Relaxed surfaces of Mo2Ta2C3 (P4/nmm)

Miller indices refer to the conventional cell with roughly a = 3.1 Å, c = 16.6 Å. A slab's termination, or an adsorbate's site, needn't be the most stable one. Unless it was free, the lattice is the bulk crystal's, which may come from another functional.

A (001) slab (6 C, 4 Mo and 4 Ta atoms), relaxed in r2SCAN with the first 6 atoms held:
14
Lattice="3.1305 0 0 0 3.1305 0 0 0 29.2936" pbc="T T F"
Mo 0.783 0.783 11.62
Mo 2.348 2.348 13.165
Mo 0.783 0.783 15.117
C 2.348 2.348 15.171
C 0.783 0.783 17.327
Ta 2.348 2.348 17.335
C 2.348 2.348 7.411
Ta 0.783 0.783 7.57
C 0.783 0.783 9.579
Mo 2.348 2.348 9.715
Ta 0.783 0.783 19.581
C 2.348 2.348 19.579
Ta 2.348 2.348 21.685
C 0.783 0.783 21.883

A (001) slab (6 C, 4 Mo and 4 Ta atoms), relaxed in r2SCAN:
14
Lattice="3.1305 0 0 0 3.1305 0 0 0 29.3658" pbc="T T F"
C 0.783 0.783 7.439
Ta 2.348 2.348 7.62
C 2.348 2.348 9.707
Ta 0.783 0.783 9.78
C 0.783 0.783 11.944
Mo 2.348 2.348 11.874
Mo 0.783 0.783 13.932
Mo 2.348 2.348 15.434
C 2.348 2.348 17.421
Mo 0.783 0.783 17.492
Ta 2.348 2.348 19.585
C 0.783 0.783 19.658
Ta 0.783 0.783 21.745
C 2.348 2.348 21.927

A (110) slab (30 C, 20 Mo and 20 Ta atoms), relaxed in r2SCAN:
70
Lattice="4.4271 0 0 0 16.6165 0 0 0 23.7543" pbc="T T F"
C 0 2.78 7.324
C 0 7.189 7.347
C 2.214 9.427 7.347
C 2.214 13.836 7.324
C 2.214 4.974 7.38
C 0 11.642 7.38
Ta 2.214 7.172 7.55
Ta 0 9.445 7.55
Mo 0 0.76 7.56
Ta 0 4.962 7.563
Ta 2.214 11.655 7.563
Mo 2.214 15.857 7.56
Mo 2.214 2.921 7.663
Mo 0 13.696 7.663
C 0 4.934 9.646
C 2.214 11.682 9.646
Mo 2.214 0.724 9.685
Mo 0 2.66 9.664
C 2.214 2.796 9.672
Ta 2.214 5.001 9.686
Ta 0 7.246 9.657
C 2.214 7.181 9.658
C 0 9.435 9.658
Ta 2.214 9.371 9.657
Ta 0 11.615 9.686
C 0 13.82 9.672
Mo 2.214 13.957 9.664
Mo 0 15.892 9.685
Mo 0 0.742 11.877
Mo 2.214 2.729 11.877
C 0 2.773 11.877
Ta 0 4.941 11.877
C 2.214 4.926 11.877
C 0 7.165 11.877
Ta 2.214 7.226 11.877
Ta 0 9.391 11.877
C 2.214 9.452 11.877
C 0 11.691 11.877
Ta 2.214 11.675 11.877
C 2.214 13.844 11.877
Mo 0 13.888 11.877
Mo 2.214 15.874 11.877
Mo 2.214 0.724 14.069
Mo 0 2.66 14.091
C 2.214 2.796 14.083
C 0 4.934 14.109
Ta 2.214 5.001 14.068
Ta 0 7.246 14.097
C 2.214 7.181 14.097
C 0 9.435 14.097
Ta 2.214 9.371 14.097
Ta 0 11.615 14.068
C 2.214 11.682 14.109
C 0 13.82 14.083
Mo 2.214 13.957 14.091
Mo 0 15.892 14.069
Mo 2.214 2.921 16.092
Mo 0 13.696 16.092
Mo 0 0.76 16.194
Ta 0 4.962 16.191
Ta 2.214 7.172 16.205
Ta 0 9.445 16.205
Ta 2.214 11.655 16.191
Mo 2.214 15.857 16.194
C 0 2.78 16.43
C 2.214 4.974 16.375
C 0 7.189 16.408
C 2.214 9.427 16.408
C 0 11.642 16.375
C 2.214 13.836 16.43

A (111) slab (30 C, 20 Mo and 20 Ta atoms), relaxed in r2SCAN:
70
Lattice="4.4271 0 0 2.2136 16.7633 0 0 0 25.667" pbc="T T F"
C 4.427 2.678 7.588
Mo 4.427 0.72 7.756
C 2.214 4.847 7.936
Mo 2.214 2.772 7.976
Ta 4.427 4.82 8.12
C 4.427 7.028 8.193
Ta 2.214 6.972 8.399
C 2.214 9.234 8.496
Ta 4.427 9.215 8.704
C 4.427 11.414 8.831
Ta 2.214 11.401 9.015
C 2.214 13.568 9.065
Mo 4.427 13.411 9.383
Mo 2.214 15.539 9.502
Mo 2.214 0.298 9.55
Mo 4.427 2.198 9.856
C 2.214 2.326 9.937
Ta 2.214 4.532 10.223
C 4.427 4.471 10.174
C 2.214 6.693 10.491
Ta 4.427 6.757 10.498
Ta 2.214 8.859 10.788
C 4.427 8.932 10.787
C 2.214 11.142 11.082
Ta 4.427 11.093 11.108
C 4.427 13.266 11.399
Mo 2.214 13.35 11.425
Mo 4.427 15.31 11.661
Mo 2.214 16.751 11.812
Mo 2.214 1.942 12.086
C 4.427 2.016 12.069
C 2.214 4.144 12.38
Ta 4.427 4.164 12.383
Ta 2.214 6.429 12.7
C 4.427 6.371 12.681
C 2.214 8.638 12.986
Ta 4.427 8.58 12.967
Ta 2.214 10.846 13.284
C 4.427 10.865 13.287
C 2.214 12.993 13.598
Mo 4.427 13.067 13.581
Mo 2.214 15.021 13.855
Mo 4.427 16.462 14.006
Mo 4.427 1.659 14.242
C 2.214 1.744 14.268
Ta 2.214 3.916 14.559
C 4.427 3.867 14.585
C 2.214 6.078 14.88
Ta 4.427 6.15 14.879
Ta 2.214 8.252 15.169
C 4.427 8.317 15.176
Ta 4.427 10.478 15.444
C 2.214 10.539 15.493
C 4.427 12.684 15.73
Mo 2.214 12.812 15.811
Mo 4.427 14.712 16.117
Mo 2.214 16.234 16.165
Mo 2.214 1.598 16.284
C 4.427 1.442 16.602
Ta 4.427 3.609 16.652
C 2.214 3.595 16.836
Ta 2.214 5.795 16.963
C 4.427 5.775 17.171
Ta 4.427 8.037 17.268
C 2.214 7.982 17.474
Ta 2.214 10.19 17.547
C 4.427 10.163 17.731
Mo 4.427 12.238 17.691
Mo 2.214 14.289 17.911
C 2.214 12.332 18.079
